Relaxed structures from a DFT study of BF adsorbed on Ir(111)

They can include metastable forms and reference structures, such as a clean host or a free molecule. Learned potentials proposed many of the starting structures, and made any amorphous part.

A slab (BFIr96), relaxed in rev-vdW-DF2 with the first 64 atoms held:
98
Lattice="10.9144 0 0 -5.4572 9.4522 0 0 0 27.5" pbc="T T F"
Ir 1.364 0.788 6
Ir 4.093 0.788 6
Ir 6.822 0.788 6
Ir 9.55 0.788 6
Ir 0 3.151 6
Ir 2.729 3.151 6
Ir 5.457 3.151 6
Ir 8.186 3.151 6
Ir -1.364 5.514 6
Ir 1.364 5.514 6
Ir 4.093 5.514 6
Ir 6.822 5.514 6
Ir -2.729 7.877 6
Ir 0 7.877 6
Ir 2.729 7.877 6
Ir 5.457 7.877 6
Ir 0 0 8.228
Ir 2.729 0 8.228
Ir 5.457 0 8.228
Ir 8.186 0 8.228
Ir -1.364 2.363 8.228
Ir 1.364 2.363 8.228
Ir 4.093 2.363 8.228
Ir 6.822 2.363 8.228
Ir -2.729 4.726 8.228
Ir 0 4.726 8.228
Ir 2.729 4.726 8.228
Ir 5.457 4.726 8.228
Ir -4.093 7.089 8.228
Ir -1.364 7.089 8.228
Ir 1.364 7.089 8.228
Ir 4.093 7.089 8.228
Ir 0 1.575 10.456
Ir 2.729 1.575 10.456
Ir 5.457 1.575 10.456
Ir 8.186 1.575 10.456
Ir -1.364 3.938 10.456
Ir 1.364 3.938 10.456
Ir 4.093 3.938 10.456
Ir 6.822 3.938 10.456
Ir -2.729 6.301 10.456
Ir 0 6.301 10.456
Ir 2.729 6.301 10.456
Ir 5.457 6.301 10.456
Ir -4.093 8.665 10.456
Ir -1.364 8.665 10.456
Ir 1.364 8.665 10.456
Ir 4.093 8.665 10.456
Ir 1.364 0.788 12.684
Ir 4.093 0.788 12.684
Ir 6.822 0.788 12.684
Ir 9.55 0.788 12.684
Ir 0 3.151 12.684
Ir 2.729 3.151 12.684
Ir 5.457 3.151 12.684
Ir 8.186 3.151 12.684
Ir -1.364 5.514 12.684
Ir 1.364 5.514 12.684
Ir 4.093 5.514 12.684
Ir 6.822 5.514 12.684
Ir -2.729 7.877 12.684
Ir 0 7.877 12.684
Ir 2.729 7.877 12.684
Ir 5.457 7.877 12.684
Ir 0.004 0.001 14.901
Ir -1.346 2.365 14.905
Ir 1.363 2.366 14.897
Ir 4.097 2.361 14.899
Ir 6.83 2.362 14.898
Ir -2.717 4.73 14.898
Ir 0.004 4.724 14.915
Ir 2.725 4.726 14.897
Ir 5.461 4.721 14.906
Ir -4.088 7.087 14.904
Ir -1.362 7.077 14.898
Ir 1.371 7.072 14.905
Ir 4.095 7.085 14.901
Ir 0.005 9.445 14.898
Ir -2.722 9.451 14.906
Ir 2.731 9.451 14.904
Ir 0.017 1.539 17.081
Ir 2.744 1.568 17.085
Ir 5.474 1.566 17.079
Ir 8.198 1.569 17.085
Ir -1.393 3.911 17.146
Ir 1.428 3.902 17.149
Ir 4.107 3.929 17.085
Ir 6.839 3.925 17.083
Ir -2.744 6.31 17.081
Ir 0.009 6.34 17.146
Ir 2.768 6.305 17.081
Ir 5.469 6.293 17.085
Ir -4.08 8.658 17.085
Ir -1.344 8.656 17.083
Ir 1.376 8.658 17.085
Ir 4.106 8.657 17.083
B 0.026 4.711 18.541
F 0.025 4.712 19.861

A slab (BFIr96), relaxed in rev-vdW-DF2 with the first 64 atoms held:
98
Lattice="10.9144 0 0 -5.4572 9.4522 0 0 0 27.5" pbc="T T F"
Ir 1.364 0.788 6
Ir 4.093 0.788 6
Ir 6.822 0.788 6
Ir 9.55 0.788 6
Ir 0 3.151 6
Ir 2.729 3.151 6
Ir 5.457 3.151 6
Ir 8.186 3.151 6
Ir -1.364 5.514 6
Ir 1.364 5.514 6
Ir 4.093 5.514 6
Ir 6.822 5.514 6
Ir -2.729 7.877 6
Ir 0 7.877 6
Ir 2.729 7.877 6
Ir 5.457 7.877 6
Ir 0 0 8.228
Ir 2.729 0 8.228
Ir 5.457 0 8.228
Ir 8.186 0 8.228
Ir -1.364 2.363 8.228
Ir 1.364 2.363 8.228
Ir 4.093 2.363 8.228
Ir 6.822 2.363 8.228
Ir -2.729 4.726 8.228
Ir 0 4.726 8.228
Ir 2.729 4.726 8.228
Ir 5.457 4.726 8.228
Ir -4.093 7.089 8.228
Ir -1.364 7.089 8.228
Ir 1.364 7.089 8.228
Ir 4.093 7.089 8.228
Ir 0 1.575 10.456
Ir 2.729 1.575 10.456
Ir 5.457 1.575 10.456
Ir 8.186 1.575 10.456
Ir -1.364 3.938 10.456
Ir 1.364 3.938 10.456
Ir 4.093 3.938 10.456
Ir 6.822 3.938 10.456
Ir -2.729 6.301 10.456
Ir 0 6.301 10.456
Ir 2.729 6.301 10.456
Ir 5.457 6.301 10.456
Ir -4.093 8.665 10.456
Ir -1.364 8.665 10.456
Ir 1.364 8.665 10.456
Ir 4.093 8.665 10.456
Ir 1.364 0.788 12.684
Ir 4.093 0.788 12.684
Ir 6.822 0.788 12.684
Ir 9.55 0.788 12.684
Ir 0 3.151 12.684
Ir 2.729 3.151 12.684
Ir 5.457 3.151 12.684
Ir 8.186 3.151 12.684
Ir -1.364 5.514 12.684
Ir 1.364 5.514 12.684
Ir 4.093 5.514 12.684
Ir 6.822 5.514 12.684
Ir -2.729 7.877 12.684
Ir 0 7.877 12.684
Ir 2.729 7.877 12.684
Ir 5.457 7.877 12.684
Ir 0.009 0 14.876
Ir 5.45 0.004 14.877
Ir 1.367 2.36 14.908
Ir 4.095 2.361 14.906
Ir 6.826 2.353 14.904
Ir 9.552 2.353 14.904
Ir -2.725 4.723 14.895
Ir 0.01 4.727 14.904
Ir 2.732 4.717 14.877
Ir 5.455 4.726 14.903
Ir -1.354 7.089 14.904
Ir 1.378 7.091 14.917
Ir 4.09 7.09 14.916
Ir 6.82 7.089 14.904
Ir -2.727 9.449 14.906
Ir 2.732 9.439 14.916
Ir 0.01 1.56 17.08
Ir 2.738 1.569 17.086
Ir 5.471 1.562 17.079
Ir 8.194 1.596 17.089
Ir -1.348 3.929 17.082
Ir 1.383 3.937 17.08
Ir 4.099 3.937 17.079
Ir 6.834 3.93 17.079
Ir -2.716 6.295 17.079
Ir -0.014 6.282 17.088
Ir 5.495 6.278 17.092
Ir -4.089 8.66 17.079
Ir -1.345 8.66 17.078
Ir 2.745 6.274 17.16
Ir 1.357 8.667 17.164
Ir 4.124 8.664 17.16
B 2.728 7.878 18.601
F 2.734 7.874 19.918
